Relaxed structures: Cmce KO(110) on I-42d CuGaS2(101)

3 cells of KO(110) on 3 of CuGaS2(101), with [001] along [11-1]; the film is strained by +0.9% and +0.0% in the plane and −0.5% along its normal. The learned potential PET-MAD placed the film on the substrate, for up to three pairs of terminations. DFT then relaxed up to 6 Å on each side of the interface, with the rest of the substrate held and the rest of the film rigid, and the same atoms of each slab alone.

The interface (30 Cu, 30 Ga, 48 K, 48 O and 60 S atoms), relaxed in r2SCAN+rVV10:
216
Lattice="-2.6528 5.8653 0 -13.2638 -5.8653 0 0 0 56" pbc="T T F"
S -12.258 1.563 7.099
S -6.952 1.563 7.099
S -1.647 1.563 7.099
Cu -13.337 -5.598 7.653
Cu -10.684 0.267 7.653
Cu -5.378 0.267 7.653
Cu -13.569 -3.011 8.305
Cu -8.263 -3.011 8.305
Cu -5.611 2.854 8.305
S -14.495 -0.915 8.605
S -9.19 -0.915 8.605
S -3.884 -0.915 8.605
Ga -13.179 0.956 9.056
Ga -7.873 0.956 9.056
Ga -2.568 0.956 9.056
S -11.903 -3.18 9.762
S -9.251 2.685 9.762
S -3.945 2.685 9.762
Ga -10.619 -1.379 10.351
Ga -5.313 -1.379 10.351
Ga -2.66 4.486 10.351
S -11.946 0.38 10.936
S -6.64 0.38 10.936
S -1.335 0.38 10.936
Cu -13.263 -3.727 11.513
Cu -10.61 2.138 11.513
Cu -5.305 2.138 11.513
S -14.588 -1.967 12.113
S -9.282 -1.967 12.113
S -6.629 3.899 12.113
Cu -13.264 -0.2 12.704
Cu -7.958 -0.2 12.704
Cu -2.653 -0.2 12.704
S -11.937 -4.301 13.293
S -9.285 1.565 13.293
S -3.979 1.565 13.293
Ga -10.611 -2.533 13.887
Ga -7.958 3.332 13.887
Ga -2.653 3.332 13.887
S -11.94 -0.767 14.478
S -6.634 -0.767 14.478
S -3.982 5.098 14.478
Ga -13.264 -4.866 15.07
Ga -10.611 0.999 15.07
Ga -5.306 0.999 15.07
S -9.285 -3.099 15.664
S -6.632 2.767 15.664
S -1.326 2.767 15.664
Cu -13.264 -1.333 16.253
Cu -7.958 -1.333 16.253
Cu -5.306 4.532 16.253
S -14.588 0.433 16.844
S -9.282 0.433 16.844
S -3.977 0.433 16.844
Cu -10.611 -3.666 17.436
Cu -7.958 2.199 17.436
Cu -2.653 2.199 17.436
S -11.937 -1.901 18.025
S -6.632 -1.901 18.025
S -3.979 3.964 18.025
Ga -10.611 -0.134 18.619
Ga -5.306 -0.134 18.619
Ga -2.653 5.732 18.619
S -11.94 1.633 19.21
S -6.634 1.633 19.21
S -1.329 1.633 19.21
Ga -13.264 -2.466 19.802
Ga -7.958 -2.466 19.802
Ga -5.306 3.399 19.802
S -14.59 -0.699 20.395
S -9.285 -0.699 20.395
S -3.979 -0.699 20.395
Cu -13.264 1.066 20.985
Cu -7.958 1.066 20.985
Cu -2.653 1.066 20.985
S -11.935 -3.033 21.576
S -9.282 2.832 21.576
S -3.977 2.832 21.576
Cu -10.611 -1.267 22.168
Cu -5.306 -1.267 22.168
Cu -2.653 4.599 22.168
S -11.937 0.499 22.757
S -6.632 0.499 22.757
S -1.326 0.499 22.757
Ga -13.264 -3.599 23.351
Ga -10.611 2.266 23.351
Ga -5.306 2.266 23.351
S -14.593 -1.833 23.942
S -9.287 -1.833 23.942
S -6.634 4.032 23.942
Ga -13.272 -0.059 24.528
Ga -7.957 -0.073 24.507
Ga -2.632 -0.076 24.546
S -11.921 -4.136 25.099
S -9.297 1.683 25.146
S -3.952 1.688 25.125
Cu -2.631 3.453 25.735
Cu -10.593 -2.388 25.757
Cu -7.914 3.413 25.788
S -11.932 -0.607 26.279
S -6.627 -0.648 26.262
S -3.933 5.244 26.303
Cu -13.315 -4.645 26.814
Cu -5.129 0.954 26.952
Cu -10.662 1.185 26.964
S -6.385 2.823 27.386
S -14.569 -2.889 27.533
S -9.38 -2.969 27.616
Ga -8.028 -1.172 27.993
Ga -13.276 -1.046 28.084
Ga -5.161 4.667 28.144
Ga -8.36 2.527 28.33
S -12.006 -5.186 28.579
S -9.293 0.561 28.743
S -3.89 0.463 28.802
Ga -2.535 2.239 29.317
Ga -10.932 -3.347 29.384
S -6.562 -1.76 29.585
S -11.932 -1.383 29.836
S -4.001 3.902 29.938
O -1.375 1.823 30.716
O -10.584 -3.979 31.141
K -15.448 0.045 31.357
K -10.644 2.053 31.445
K -4.219 -1.541 31.507
K -8.797 -0.651 31.987
O -1.899 1.266 32
K -4.627 1.649 31.985
O -6.29 -0.186 32.075
O -10.379 -2.909 32.156
K -13.151 -2.674 32.271
O -6.509 -1.544 32.631
O -14.729 -1.07 33.707
O -10.3 0.737 33.734
K -12.902 0.802 33.684
K -4.161 4.906 33.683
O -5.893 3.027 33.761
K -8.436 2.553 34.059
K -10.819 -1.772 34.529
O -4.718 2.478 34.523
O -13.623 -1.572 34.6
O -9.228 0.199 34.636
K -6.422 0.156 34.558
K -2.114 2.313 34.569
O -10.749 -3.874 36.134
K -15.143 -0.021 36.129
O -1.885 0.081 36.077
K -10.752 1.895 36.116
O -6.321 -1.953 36.202
K -6.293 3.912 36.163
O -10.331 -2.703 36.989
K -12.973 -2.627 36.983
K -8.552 -0.672 36.983
O -5.91 -0.748 36.989
O -1.489 1.207 36.989
K -4.131 1.283 36.983
O -14.513 -1.048 38.478
O -10.092 0.907 38.478
K -12.826 0.96 38.499
K -8.405 2.915 38.499
O -5.671 2.862 38.478
K -3.983 4.87 38.499
K -10.697 -1.597 39.368
O -13.424 -1.547 39.391
O -9.003 0.408 39.391
K -6.275 0.358 39.368
K -1.854 2.313 39.368
O -4.582 2.363 39.391
O -10.538 -3.799 40.879
O -6.117 -1.844 40.879
K -14.97 0.031 40.883
O -1.695 0.112 40.879
K -10.549 1.986 40.883
K -6.128 3.941 40.883
K -12.812 -2.556 41.757
O -10.17 -2.632 41.763
O -5.749 -0.677 41.763
K -8.391 -0.601 41.757
O -1.327 1.278 41.763
K -3.97 1.354 41.757
O -14.352 -0.977 43.252
K -12.665 1.031 43.273
O -9.931 0.978 43.252
O -5.509 2.933 43.252
K -8.243 2.986 43.273
K -3.822 4.941 43.273
K -10.535 -1.526 44.142
K -6.114 0.429 44.142
K -1.693 2.384 44.142
O -13.263 -1.476 44.165
O -8.842 0.479 44.165
O -4.42 2.434 44.165
K -14.839 0.1 45.647
K -10.418 2.055 45.647
K -5.997 4.01 45.647
O -10.414 -3.738 45.707
O -5.993 -1.783 45.707
O -1.571 0.172 45.707
K -12.661 -2.486 46.465
K -8.24 -0.531 46.465
K -3.818 1.424 46.465
O -9.999 -2.581 46.587
O -5.578 -0.626 46.587
O -1.157 1.329 46.587
O -14.226 -0.942 47.972
O -9.805 1.013 47.972
O -5.384 2.968 47.972
K -12.601 1.073 48.085
K -8.18 3.028 48.085
K -3.759 4.983 48.085
O -13.027 -1.401 48.764
O -8.605 0.554 48.764
O -4.184 2.509 48.764
K -10.422 -1.263 48.91
K -6.001 0.693 48.91
K -1.58 2.648 48.91

The strained slab of Cmce KO(110) alone (48 K and 48 O atoms), relaxed in r2SCAN+rVV10:
96
Lattice="-2.6528 5.8653 0 -13.2638 -5.8653 0 0 0 30.72" pbc="T T F"
K -15.45 0.044 6.569
K -11.028 1.999 6.568
K -6.607 3.954 6.568
O -10.954 -3.998 6.747
O -6.533 -2.043 6.747
O -2.112 -0.088 6.747
K -13.079 -2.665 7.433
K -8.659 -0.71 7.433
K -4.237 1.245 7.434
O -10.471 -2.791 7.513
O -6.05 -0.836 7.513
O -1.629 1.119 7.514
O -14.708 -1.138 8.913
O -10.287 0.817 8.913
O -5.866 2.772 8.913
K -12.997 0.883 9.03
K -8.576 2.838 9.03
K -4.154 4.793 9.03
K -10.866 -1.655 9.841
O -13.575 -1.6 9.794
K -6.446 0.301 9.841
O -9.154 0.355 9.794
O -4.733 2.31 9.795
K -2.024 2.256 9.842
K -15.157 -0.043 11.335
K -10.736 1.911 11.336
K -6.315 3.867 11.335
O -10.755 -3.864 11.381
O -6.334 -1.909 11.381
O -1.913 0.047 11.381
O -10.336 -2.697 12.229
K -12.978 -2.621 12.222
K -8.556 -0.666 12.222
O -5.915 -0.742 12.229
O -1.493 1.213 12.229
K -4.135 1.289 12.222
O -14.518 -1.042 13.718
O -10.097 0.913 13.718
K -12.83 0.966 13.738
K -8.409 2.921 13.738
O -5.675 2.868 13.718
K -3.988 4.876 13.738
K -10.701 -1.592 14.608
O -13.429 -1.541 14.631
O -9.007 0.414 14.631
K -6.28 0.363 14.608
K -1.859 2.319 14.608
O -4.586 2.369 14.631
O -10.542 -3.793 16.118
O -6.121 -1.838 16.118
K -14.975 0.037 16.123
O -1.7 0.117 16.118
K -10.553 1.992 16.123
K -6.132 3.947 16.123
O -10.175 -2.626 17.003
K -12.817 -2.55 16.996
O -5.753 -0.671 17.003
K -8.395 -0.595 16.996
O -1.332 1.284 17.003
K -3.974 1.36 16.996
O -14.357 -0.971 18.492
K -12.669 1.037 18.512
O -9.935 0.984 18.492
O -5.514 2.939 18.492
K -8.248 2.992 18.512
K -3.827 4.947 18.512
O -13.268 -1.47 19.405
K -10.54 -1.52 19.382
K -6.119 0.435 19.382
O -8.846 0.485 19.405
O -4.425 2.44 19.405
K -1.698 2.39 19.382
O -10.418 -3.732 20.947
O -5.997 -1.777 20.947
K -14.844 0.106 20.886
O -1.576 0.178 20.947
K -10.423 2.061 20.886
K -6.001 4.016 20.886
K -12.666 -2.481 21.705
K -8.244 -0.526 21.705
K -3.823 1.43 21.705
O -10.004 -2.575 21.826
O -5.583 -0.62 21.826
O -1.161 1.335 21.826
O -14.231 -0.936 23.211
O -9.81 1.019 23.211
O -5.388 2.974 23.211
K -12.606 1.079 23.325
K -8.185 3.034 23.325
K -3.763 4.989 23.325
O -13.031 -1.395 24.004
O -8.61 0.56 24.004
O -4.189 2.515 24.004
K -10.427 -1.257 24.15
K -6.005 0.699 24.15
K -1.584 2.654 24.15

The interface (30 Cu, 30 Ga, 48 K, 48 O and 60 S atoms), relaxed in r2SCAN+rVV10:
216
Lattice="-2.6528 5.8653 0 -13.2638 -5.8653 0 0 0 56" pbc="T T F"
S -14.59 -0.834 6.838
S -9.284 -0.834 6.838
S -3.979 -0.834 6.838
S -11.998 -3.13 7.825
S -9.345 2.735 7.825
S -4.04 2.735 7.825
Ga -13.644 0.771 7.963
Ga -8.339 0.771 7.963
Ga -3.034 0.771 7.963
Ga -10.619 -1.472 8.517
Ga -5.313 -1.472 8.517
Ga -2.661 4.394 8.517
S -11.863 0.371 9.246
S -6.557 0.371 9.246
S -1.252 0.371 9.246
Cu -13.165 -3.69 9.706
Cu -10.512 2.175 9.706
Cu -5.207 2.175 9.706
S -14.603 -1.992 10.348
S -9.297 -1.992 10.348
S -6.644 3.873 10.348
Cu -13.297 -0.219 10.929
Cu -7.991 -0.219 10.929
Cu -2.686 -0.22 10.929
S -11.937 -4.296 11.54
S -9.284 1.569 11.54
S -3.979 1.569 11.54
Ga -10.611 -2.533 12.13
Ga -7.958 3.332 12.13
Ga -2.653 3.332 12.13
S -11.94 -0.767 12.721
S -6.634 -0.767 12.721
S -3.982 5.098 12.721
Ga -13.264 -4.866 13.313
Ga -10.611 0.999 13.313
Ga -5.306 0.999 13.313
S -9.285 -3.099 13.906
S -6.632 2.767 13.906
S -1.326 2.767 13.906
Cu -13.264 -1.333 14.496
Cu -7.958 -1.333 14.496
Cu -5.306 4.532 14.496
S -14.588 0.433 15.087
S -9.282 0.433 15.087
S -3.977 0.433 15.087
Cu -10.611 -3.666 15.679
Cu -7.958 2.199 15.679
Cu -2.653 2.199 15.679
S -11.937 -1.901 16.268
S -6.632 -1.901 16.268
S -3.979 3.964 16.268
Ga -10.611 -0.134 16.861
Ga -5.306 -0.134 16.861
Ga -2.653 5.732 16.861
S -11.94 1.633 17.453
S -6.634 1.633 17.453
S -1.329 1.633 17.453
Ga -13.264 -2.466 18.044
Ga -7.958 -2.466 18.044
Ga -5.306 3.399 18.044
S -14.59 -0.699 18.638
S -9.285 -0.699 18.638
S -3.979 -0.699 18.638
Cu -13.264 1.066 19.227
Cu -7.958 1.066 19.227
Cu -2.653 1.066 19.227
S -11.935 -3.033 19.819
S -9.282 2.832 19.819
S -3.977 2.832 19.819
Cu -10.611 -1.267 20.41
Cu -5.306 -1.267 20.41
Cu -2.653 4.599 20.41
S -11.937 0.499 21
S -6.632 0.499 21
S -1.326 0.499 21
Ga -13.264 -3.599 21.593
Ga -10.611 2.266 21.593
Ga -5.306 2.266 21.593
S -14.593 -1.833 22.185
S -9.287 -1.833 22.185
S -6.634 4.032 22.185
Ga -13.264 -0.067 22.776
Ga -7.958 -0.067 22.776
Ga -2.653 -0.067 22.776
S -11.937 -4.165 23.37
S -9.285 1.701 23.37
S -3.979 1.701 23.37
Cu -10.611 -2.4 23.959
Cu -7.958 3.466 23.959
Cu -2.653 3.466 23.959
S -11.931 -0.628 24.546
S -3.959 5.23 24.536
S -6.623 -0.639 24.562
Cu -13.327 -4.684 25.097
Cu -10.609 1.132 25.167
Cu -5.248 1.091 25.176
S -9.312 -2.969 25.731
S -6.578 2.877 25.687
S -1.346 2.946 25.745
Ga -7.955 -1.241 26.325
Ga -13.302 -1.145 26.305
Ga -5.222 4.589 26.34
S -11.969 -5.225 26.835
S -9.25 0.554 26.915
S -3.81 0.565 26.873
Ga -10.727 -3.41 27.495
Ga -7.773 2.225 27.519
Ga -2.487 2.312 27.642
S -6.474 -1.821 28.055
S -12.044 -1.638 28.152
Cu -5.461 0.18 28.212
S -3.949 4.034 28.198
Cu -0.301 0.185 28.267
Cu -10.98 0.38 28.286
Cu -7.988 -2.953 29.017
S -6.719 1.555 29.338
S -9.73 -4.08 29.386
S -1.319 1.762 29.466
Cu -13.491 -2.167 29.806
Cu -5.062 2.983 29.774
O -13.6 -1.194 31.449
K -2.954 4.947 31.446
K -7.643 3.027 31.72
O -4.804 3.125 31.67
O -9.26 1.041 31.925
K -11.748 0.679 31.956
K -7.087 -0.233 32.246
K -11.303 -2.425 32.289
K -2.674 1.653 32.333
O -5.323 1.946 32.447
O -14.054 -2.145 32.526
O -9.588 -0.153 32.768
O -1.043 0.174 33.923
O -9.911 -3.829 34.004
O -5.475 -1.703 33.98
K -14.304 0.066 33.981
K -5.432 4.073 34.015
K -9.833 2.113 34.138
O -11.079 -3.325 34.803
K -13.74 -3.217 34.834
O -6.611 -1.238 34.841
O -2.196 0.655 34.77
K -4.94 0.769 34.807
K -9.297 -1.312 34.923
O -13.893 -1.001 36.377
K -12.13 1.019 36.385
O -9.451 0.973 36.424
O -5.033 2.924 36.401
K -7.696 3.029 36.368
K -3.292 4.966 36.357
O -14.299 -2.158 37.246
K -11.657 -2.234 37.239
K -7.236 -0.279 37.239
O -9.878 -0.202 37.246
K -2.815 1.677 37.239
O -5.457 1.753 37.246
O -10.117 -3.812 38.735
O -5.696 -1.857 38.735
O -1.275 0.098 38.735
K -14.457 0.045 38.755
K -10.036 2 38.755
K -5.615 3.955 38.755
K -13.934 -3.263 39.625
O -11.206 -3.313 39.648
O -6.785 -1.358 39.648
K -9.512 -1.308 39.625
K -5.091 0.647 39.625
O -2.364 0.597 39.648
O -14.093 -1.062 41.135
O -9.671 0.893 41.135
K -12.313 0.974 41.14
O -5.25 2.848 41.135
K -7.892 2.929 41.14
K -3.471 4.884 41.14
K -11.818 -2.305 42.013
O -14.46 -2.229 42.02
O -10.039 -0.274 42.02
K -7.397 -0.35 42.013
K -2.976 1.605 42.013
O -5.618 1.682 42.02
O -10.278 -3.884 43.509
O -5.857 -1.929 43.509
K -14.618 -0.026 43.529
O -1.436 0.026 43.509
K -10.197 1.929 43.529
K -5.776 3.884 43.529
O -11.367 -3.385 44.422
K -14.095 -3.335 44.399
K -9.674 -1.38 44.399
O -6.946 -1.43 44.422
O -2.525 0.525 44.422
K -5.252 0.576 44.399
K -12.444 0.905 45.903
K -8.023 2.86 45.903
K -3.601 4.815 45.903
O -14.216 -1.123 45.963
O -9.795 0.832 45.963
O -5.374 2.787 45.963
K -11.969 -2.374 46.722
K -7.548 -0.419 46.722
K -3.127 1.536 46.722
O -14.631 -2.28 46.843
O -10.21 -0.324 46.843
O -5.789 1.631 46.843
O -10.404 -3.919 48.228
O -5.983 -1.964 48.228
O -1.562 -0.009 48.228
K -14.682 -0.068 48.341
K -10.261 1.887 48.341
K -5.839 3.842 48.341
O -11.604 -3.46 49.021
O -7.182 -1.505 49.021
O -2.761 0.45 49.021
K -14.208 -3.598 49.167
K -9.787 -1.643 49.167
K -5.366 0.312 49.167
